Relaxed point defects in ZrBr2I (Pmmn)

Each is one defect in a periodic cell, named by the atoms that it adds and removes. Nearby atoms may have rearranged, and its site needn't be the most stable one. Unless it was free, the lattice is the bulk crystal's, which may come from another functional.

One interstitial H atom (Br32HI16Zr16, atomic moments summing to 0.7 μB), loosely relaxed in HSE06:
65
Lattice="0 0 -13.6859 12.3476 0 -6.843 0 -12.7774 -6.843" pbc="T T T"
I 11.294 -11.204 -23.357
I 7.2 -11.166 -23.312
Zr 9.282 -9.492 -22.14
Zr 9.278 -6.495 -22.139
Br 11.176 -7.993 -20.997
Br 7.458 -7.997 -20.921
Br 1.118 -11.107 -20.086
Br 4.893 -11.207 -20.003
Br 9.285 -11.212 -20.033
Br 9.28 -4.78 -20.033
Zr 2.976 -12.678 -18.974
Zr 2.98 -9.452 -19.008
I 5.086 -7.995 -17.641
Br 9.255 -7.992 -17.506
Br 9.212 -1.6 -17.519
I 1.19 -7.999 -17.197
Br 3.033 -11.18 -16.828
Br 3.026 -4.817 -16.845
I 7.186 -11.179 -16.526
I 11.269 -11.185 -16.518
I 7.189 -4.807 -16.524
I 11.277 -4.805 -16.513
Zr 9.231 -9.492 -15.315
Zr 9.233 -6.495 -15.313
Zr 9.227 -3.109 -15.327
Zr 9.245 -0.109 -15.315
Br 7.329 -7.993 -14.199
Br 11.113 -7.997 -14.151
Br 2.994 -1.608 -14.226
Br 7.337 -1.605 -14.193
Br 11.14 -1.624 -14.209
Br 3.17 -8.008 -14.126
Br 1.194 -11.154 -13.188
Br 4.957 -11.238 -13.189
Br 9.219 -11.196 -13.203
Br 1.189 -4.855 -13.194
Br 4.958 -4.768 -13.197
Br 9.223 -4.796 -13.202
Zr 3.043 -12.748 -12.079
Zr 3.039 -3.285 -12.083
Zr 3.109 -9.704 -12.038
Zr 3.109 -6.299 -12.043
I 5.189 -8.005 -10.921
I 0.962 -1.606 -10.923
I 5.042 -1.558 -10.907
I 1.105 -8.004 -10.795
Br 9.205 -1.61 -10.677
Br 9.268 -7.993 -10.644
Br 3.093 -11.236 -9.875
Br 3.095 -4.774 -9.878
I 11.291 -4.785 -9.669
I 7.195 -4.822 -9.628
Zr 9.239 -3.102 -8.474
Zr 9.22 -0.103 -8.484
Br 3.916 -8 -7.429
Br 2.996 -1.599 -7.399
Br 7.332 -1.608 -7.35
Br 11.135 -1.588 -7.367
Br 1.132 -4.887 -6.395
Br 4.872 -4.786 -6.331
H 1.826 -8.02 -6.028
Zr 2.973 -6.574 -5.334
Zr 2.988 -3.264 -5.282
I 5.063 -1.663 -4.055
I 0.95 -1.611 -4.076

One interstitial H atom (Br32HI16Zr16, charge -1), loosely relaxed in HSE06:
65
Lattice="0 0 -13.6859 12.3476 0 -6.843 0 -12.7774 -6.843" pbc="T T T"
I 7.203 -11.164 -23.307
I 11.302 -11.206 -23.34
Zr 9.287 -9.496 -22.134
Zr 9.284 -6.493 -22.131
Br 11.174 -7.996 -20.987
Br 7.461 -7.998 -20.926
Br 1.146 -11.173 -20.076
Br 4.851 -11.25 -20.031
Br 9.283 -11.215 -20.024
Br 9.274 -4.779 -20.023
Zr 2.967 -9.415 -19.038
I 5.08 -8 -17.648
Br 9.253 -7.992 -17.5
Br 9.207 -1.601 -17.513
I 1.167 -8.004 -17.205
Br 3.015 -11.21 -16.864
Br 3.015 -4.795 -16.865
I 7.181 -11.179 -16.517
I 11.273 -11.185 -16.503
I 7.178 -4.808 -16.51
I 11.272 -4.805 -16.506
Zr 9.228 -9.494 -15.311
Zr 9.228 -6.493 -15.309
Zr 9.221 -3.114 -15.324
Zr 9.245 -0.105 -15.312
Br 2.985 -1.641 -14.284
Br 3.19 -8.001 -14.185
Br 7.328 -7.995 -14.2
Br 7.34 -1.603 -14.19
Br 11.132 -1.627 -14.204
Br 11.104 -7.996 -14.145
Br 4.911 -11.218 -13.171
Br 9.214 -11.196 -13.195
Br 1.234 -11.137 -13.16
Br 1.234 -4.863 -13.16
Br 4.913 -4.781 -13.172
Br 9.221 -4.796 -13.193
Zr 3.044 -3.133 -12.08
Zr 3 -0.067 -12.117
Zr 3.107 -9.526 -12.026
Zr 3.11 -6.473 -12.029
I 5.251 -8.002 -10.908
I 0.912 -1.638 -10.915
I 5.119 -1.589 -10.902
I 1.053 -7.996 -10.771
Br 9.208 -1.61 -10.669
Br 9.279 -7.993 -10.635
Br 3.098 -11.221 -9.918
Br 3.107 -4.782 -9.919
I 7.201 -4.824 -9.622
I 11.303 -4.785 -9.644
Zr 9.242 -3.106 -8.468
Zr 9.218 -0.097 -8.48
Br 3.919 -8 -7.46
Br 2.992 -1.582 -7.44
Br 11.127 -1.585 -7.357
Br 7.335 -1.609 -7.348
Br 1.147 -4.827 -6.39
Br 4.851 -4.749 -6.343
H 1.827 -8.001 -6.057
Zr 2.966 -6.585 -5.352
Zr 2.999 -3.156 -5.272
Zr 3.045 -0.09 -5.236
I 0.91 -1.584 -4.075
I 5.115 -1.636 -4.049

One interstitial H atom (Br32HI16Zr16, charge +1), relaxed in HSE06:
65
Lattice="0 0 -13.6859 12.3476 0 -6.843 0 -12.7774 -6.843" pbc="T T T"
I 7.181 -11.158 -23.376
I 11.324 -11.222 -23.363
Zr 9.273 -9.671 -22.171
Zr 9.226 -12.718 -22.13
Br 11.116 -7.972 -21.113
Br 7.502 -7.932 -21.119
Br 10.837 -1.64 -20.381
Br 1.185 -11.158 -20.029
Br 4.989 -11.195 -20.032
Br 9.238 -11.153 -19.98
Br 9.238 -4.8 -20.043
Zr 3.07 -12.669 -18.901
Zr 3.104 -9.667 -18.922
I 1.061 -7.964 -17.732
I 5.171 -7.978 -17.744
Br 9.309 -7.917 -17.513
Br 9.126 -1.606 -17.39
Br 3.102 -11.146 -16.718
Br 3.117 -4.779 -16.734
I 11.359 -11.204 -16.556
I 7.353 -11.143 -16.465
I 7.181 -4.784 -16.456
I 11.299 -4.692 -16.519
Zr 9.342 -9.424 -15.342
Zr 9.295 -6.395 -15.32
Zr 9.223 -3.179 -15.263
Br 11.234 -7.913 -14.261
Br 3.108 -7.954 -14.204
Br 7.468 -7.971 -14.174
Br 3.045 -1.584 -14.171
Br 7.371 -1.591 -14.173
Br 11.066 -1.588 -14.172
Br 9.411 -11.144 -13.311
Br 1.21 -11.163 -13.223
Br 5.005 -11.16 -13.211
Br 1.171 -4.776 -13.177
Br 4.98 -4.749 -13.178
Br 9.283 -4.783 -13.146
Zr 3.106 -12.665 -12.091
Zr 3.104 -9.66 -12.093
Zr 3.088 -6.276 -12.078
Zr 3.064 -3.27 -12.051
I 1.04 -7.979 -10.905
I 5.148 -7.961 -10.891
I 1.049 -1.579 -10.801
I 5.065 -1.581 -10.814
Br 8.694 -1.6 -10.733
Br 9.313 -7.967 -10.599
Br 3.099 -11.161 -9.897
Br 3.082 -4.798 -9.869
I 7.245 -4.785 -9.672
I 11.436 -4.736 -9.7
H 10.617 -1.696 -9.158
Zr 9.343 -6.232 -8.521
Zr 9.385 -3.082 -8.529
Zr 9.452 -0.27 -8.53
Br 3.111 -7.974 -7.359
Br 3.111 -1.581 -7.358
Br 7.401 -1.572 -7.422
Br 1.216 -4.78 -6.373
Br 5.014 -4.772 -6.363
Zr 3.119 -6.28 -5.245
Zr 3.11 -3.273 -5.244
I 1.052 -1.581 -4.064
I 5.145 -1.579 -4.035
